Relaxed structures: Cmcm NiB(111) on P63/mmc MnTe(10-12)

5 cells of NiB(111) on 2 of MnTe(10-12), with [10-1] along [1-210]; the film is strained by +3.5% and −2.2% in the plane and −0.5% along its normal. The learned potential PET-MAD placed the film on the substrate, for up to three pairs of terminations. DFT then relaxed up to 6 Å on each side of the interface, with the rest of the substrate held and the rest of the film rigid, and the same atoms of each slab alone.

The interface (60 B, 40 Mn, 60 Ni and 40 Te atoms), relaxed in r2SCAN+rVV10:
200
Lattice="4.1127 0 0 0 19.383 0 0 0 50.4" pbc="T T F"
Te 2.058 2.885 7.408
Te 2.058 12.577 7.408
Mn 0.001 1.053 8.048
Mn 0.001 10.745 8.048
Mn 2.054 5.636 8.214
Te 2.057 8.469 8.172
Mn 2.054 15.327 8.214
Te 2.057 18.16 8.172
Te 0.001 5.329 10.096
Te 0.001 15.02 10.096
Mn 2.057 3.224 10.351
Mn 0.002 8.206 10.377
Mn 2.057 12.915 10.351
Mn 0.002 17.897 10.377
Te 0.002 1.311 10.915
Te 0.002 11.002 10.915
Te 2.056 7.89 12.601
Te 2.056 17.582 12.601
Mn 2.056 1.058 13.003
Mn 0 5.904 13.003
Mn 2.056 10.749 13.003
Mn 0 15.595 13.003
Te 2.056 3.917 13.406
Te 2.056 13.609 13.406
Te 0 0.817 15.016
Te 0 10.508 15.016
Mn 0 3.676 15.418
Mn 2.056 8.522 15.418
Mn 0 13.367 15.418
Mn 2.056 18.213 15.418
Te 0 6.535 15.821
Te 0 16.227 15.821
Te 2.056 3.435 17.431
Te 2.056 13.126 17.431
Mn 0 1.448 17.833
Mn 2.056 6.294 17.833
Mn 0 11.139 17.833
Mn 2.056 15.985 17.833
Te 2.056 9.153 18.236
Te 2.056 18.844 18.236
Te 0 6.052 19.846
Te 0 15.744 19.846
Mn 2.056 4.066 20.248
Mn 0 8.912 20.248
Mn 2.056 13.757 20.248
Mn 0 18.603 20.248
Te 0 2.079 20.651
Te 0 11.771 20.651
Te 2.056 8.67 22.261
Te 2.056 18.362 22.261
Mn 2.056 1.838 22.663
Mn 0 6.684 22.663
Mn 2.056 11.529 22.663
Mn 0 16.375 22.663
Te 2.056 4.697 23.066
Te 2.056 14.389 23.066
Te 0 1.597 24.676
Te 0 11.288 24.676
Mn 0 4.456 25.078
Mn 2.056 9.302 25.078
Mn 0 14.147 25.078
Mn 2.056 18.993 25.078
Te 0.021 7.341 25.513
Te 4.11 17.031 25.564
Te 2.112 4.16 27.104
Te 2.034 13.937 27.136
Mn 0.046 2.089 27.494
Mn 4.082 11.89 27.457
Mn 2.145 7.02 27.585
Mn 2.04 16.766 27.635
Te 2.088 0.179 28.207
Te 2.025 9.967 28.152
Te 0.15 6.874 29.558
Te 4.067 16.672 29.77
Te 0.228 2.946 30.155
Mn 2.303 4.93 30.274
Mn 3.969 9.669 30.258
Te 3.942 12.822 30.307
Mn 0.027 0.022 30.48
Mn 1.977 14.914 30.695
B 2.331 1.208 32.441
B 4.019 8.96 32.409
B 0.839 12.841 32.369
Ni 3.644 17.234 32.443
Ni 0.281 1.789 32.47
B 3.118 5.123 32.471
B 1.566 16.721 32.456
Ni 1.088 5.641 32.623
Ni 1.975 9.485 32.604
Ni 2.855 13.359 32.642
Ni 3.965 10.965 32.917
Ni 1.491 18.748 32.88
B 3.495 19.305 32.869
Ni 2.264 3.236 32.984
B 0.131 3.846 33.005
Ni 3.068 7.122 32.984
B 0.993 7.689 32.982
B 1.861 11.533 32.996
Ni 0.711 14.866 33.029
B 2.684 15.436 32.961
B 0.408 0.602 34.256
B 1.21 4.5 34.322
B 2.024 8.369 34.335
B 2.865 12.203 34.335
B 3.691 16.124 34.29
Ni 2.444 1.166 34.515
Ni 4.064 8.922 34.549
Ni 0.744 12.794 34.535
Ni 1.598 16.691 34.538
Ni 3.227 5.063 34.572
Ni 0.315 2.674 34.888
Ni 2.759 14.31 34.95
Ni 3.595 18.186 34.872
Ni 1.12 6.56 34.96
Ni 1.946 10.42 34.95
B 2.325 3.226 35.075
B 3.136 7.113 35.089
B 3.976 10.961 35.062
B 0.664 14.873 35.1
B 1.498 18.751 35.054
B 2.551 0.034 36.331
B 3.377 3.907 36.342
B 0.906 11.674 36.339
B 0.081 7.797 36.353
B 1.724 15.554 36.359
Ni 0.449 0.607 36.463
Ni 1.274 4.479 36.478
Ni 2.098 8.366 36.494
Ni 2.927 12.235 36.482
Ni 3.73 16.127 36.465
Ni 2.451 2.096 36.9
Ni 3.273 5.973 36.9
Ni 4.096 9.849 36.9
Ni 0.806 13.726 36.9
Ni 1.628 17.602 36.9
B 0.365 2.652 37.054
B 1.188 6.529 37.054
B 2.01 10.405 37.054
B 2.833 14.282 37.054
B 3.655 18.158 37.054
B 1.401 3.335 38.321
B 2.224 7.212 38.321
B 3.046 11.089 38.321
B 3.869 14.965 38.321
B 0.579 18.842 38.321
Ni 2.603 0.016 38.475
Ni 3.425 3.893 38.475
Ni 0.135 7.769 38.475
Ni 0.958 11.646 38.475
Ni 1.78 15.522 38.475
Ni 0.491 1.505 38.899
Ni 1.314 5.381 38.899
Ni 2.136 9.258 38.899
Ni 2.959 13.135 38.899
Ni 3.781 17.011 38.899
B 2.513 2.068 39.026
B 3.335 5.945 39.026
B 0.045 9.822 39.026
B 0.868 13.698 39.026
B 1.69 17.575 39.026
B 3.556 2.759 40.306
B 0.266 6.636 40.306
B 1.089 10.512 40.306
B 1.911 14.389 40.306
B 2.734 18.266 40.306
Ni 1.462 3.289 40.417
Ni 2.284 7.166 40.417
Ni 3.107 11.042 40.417
Ni 3.929 14.919 40.417
Ni 0.639 18.796 40.417
Ni 2.616 0.943 40.809
Ni 3.438 4.82 40.809
Ni 0.148 8.696 40.809
Ni 0.971 12.573 40.809
Ni 1.793 16.449 40.809
B 0.548 1.504 41.053
B 1.371 5.381 41.053
B 2.193 9.257 41.053
B 3.016 13.134 41.053
B 3.839 17.011 41.053
Ni 3.581 2.733 42.429
Ni 0.291 6.61 42.429
Ni 1.113 10.487 42.429
Ni 1.936 14.363 42.429
Ni 2.758 18.24 42.429
B 1.58 2.175 42.479
B 2.402 6.052 42.479
B 3.225 9.929 42.479
B 4.047 13.805 42.479
B 0.757 17.682 42.479
Ni 0.61 0.379 42.733
Ni 1.432 4.256 42.733
Ni 2.255 8.133 42.733
Ni 3.077 12.009 42.733
Ni 3.9 15.886 42.733
B 2.692 0.86 42.91
B 3.514 4.737 42.91
B 0.224 8.613 42.91
B 1.047 12.49 42.91
B 1.869 16.366 42.91

The strained slab of Cmcm NiB(111) alone (60 B and 60 Ni atoms), relaxed in r2SCAN+rVV10:
120
Lattice="4.1127 0 0 0 19.383 0 0 0 24" pbc="T T F"
B 2.369 1.206 6.756
B 3.192 5.082 6.756
B 4.014 8.959 6.756
B 0.724 12.835 6.756
B 1.546 16.712 6.756
Ni 0.33 1.708 6.945
Ni 1.152 5.584 6.945
Ni 1.975 9.461 6.945
Ni 2.797 13.337 6.945
Ni 3.62 17.214 6.945
Ni 2.317 3.211 7.243
B 0.2 3.771 7.195
Ni 3.14 7.088 7.243
B 1.022 7.648 7.195
Ni 3.962 10.965 7.243
B 1.845 11.524 7.195
Ni 0.672 14.841 7.243
B 2.667 15.401 7.195
Ni 1.495 18.718 7.243
B 3.49 19.277 7.195
B 0.406 0.57 8.604
B 1.228 4.447 8.604
B 2.051 8.323 8.604
B 2.874 12.2 8.604
B 3.696 16.076 8.604
Ni 2.436 1.154 8.854
Ni 3.259 5.03 8.854
Ni 4.082 8.907 8.854
Ni 0.791 12.784 8.854
Ni 1.614 16.66 8.854
Ni 0.318 2.659 9.263
Ni 1.14 6.535 9.263
Ni 1.963 10.412 9.263
Ni 2.785 14.289 9.263
Ni 3.608 18.165 9.263
B 2.339 3.21 9.38
B 3.161 7.087 9.38
B 3.984 10.963 9.38
B 0.694 14.84 9.38
B 1.516 18.716 9.38
B 2.561 0.025 10.657
B 3.383 3.901 10.656
B 0.093 7.778 10.657
B 0.916 11.655 10.656
B 1.738 15.531 10.657
Ni 0.466 0.587 10.783
Ni 1.288 4.464 10.783
Ni 2.111 8.341 10.783
Ni 2.934 12.217 10.783
Ni 3.756 16.094 10.783
Ni 2.463 2.078 11.214
Ni 3.285 5.955 11.214
Ni 4.108 9.831 11.214
Ni 0.818 13.708 11.214
Ni 1.64 17.584 11.214
B 0.377 2.634 11.367
B 1.199 6.51 11.367
B 2.022 10.387 11.367
B 2.844 14.264 11.367
B 3.667 18.14 11.367
B 1.413 3.317 12.635
B 2.235 7.194 12.635
B 3.058 11.071 12.635
B 3.88 14.947 12.635
B 0.59 18.824 12.635
Ni 3.437 3.875 12.789
Ni 0.147 7.751 12.789
Ni 0.969 11.628 12.789
Ni 1.792 15.504 12.789
Ni 2.614 19.381 12.789
Ni 0.503 1.487 13.212
Ni 1.325 5.363 13.212
Ni 2.148 9.24 13.212
Ni 2.97 13.117 13.212
Ni 3.793 16.993 13.212
B 2.524 2.05 13.34
B 3.347 5.927 13.34
B 0.057 9.804 13.34
B 0.879 13.68 13.34
B 1.702 17.557 13.34
B 3.568 2.741 14.619
B 0.278 6.618 14.619
B 1.1 10.494 14.619
B 1.923 14.371 14.619
B 2.745 18.248 14.619
Ni 1.473 3.271 14.73
Ni 2.296 7.148 14.73
Ni 3.118 11.024 14.73
Ni 3.941 14.901 14.73
Ni 0.651 18.778 14.73
Ni 2.628 0.925 15.123
Ni 3.45 4.802 15.123
Ni 0.16 8.678 15.123
Ni 0.983 12.555 15.123
Ni 1.805 16.431 15.123
B 0.56 1.486 15.367
B 1.383 5.363 15.367
B 2.205 9.239 15.367
B 3.028 13.116 15.367
B 3.85 16.993 15.367
Ni 3.592 2.715 16.742
Ni 0.302 6.592 16.742
Ni 1.125 10.469 16.742
Ni 1.947 14.345 16.742
Ni 2.77 18.222 16.742
B 1.591 2.158 16.792
B 2.414 6.034 16.792
B 3.236 9.911 16.792
B 4.059 13.787 16.792
B 0.769 17.664 16.792
Ni 0.621 0.361 17.046
Ni 1.444 4.238 17.046
Ni 2.266 8.114 17.046
Ni 3.089 11.991 17.046
Ni 3.911 15.868 17.046
B 2.704 0.842 17.224
B 3.526 4.719 17.224
B 0.236 8.595 17.224
B 1.058 12.472 17.224
B 1.881 16.348 17.224
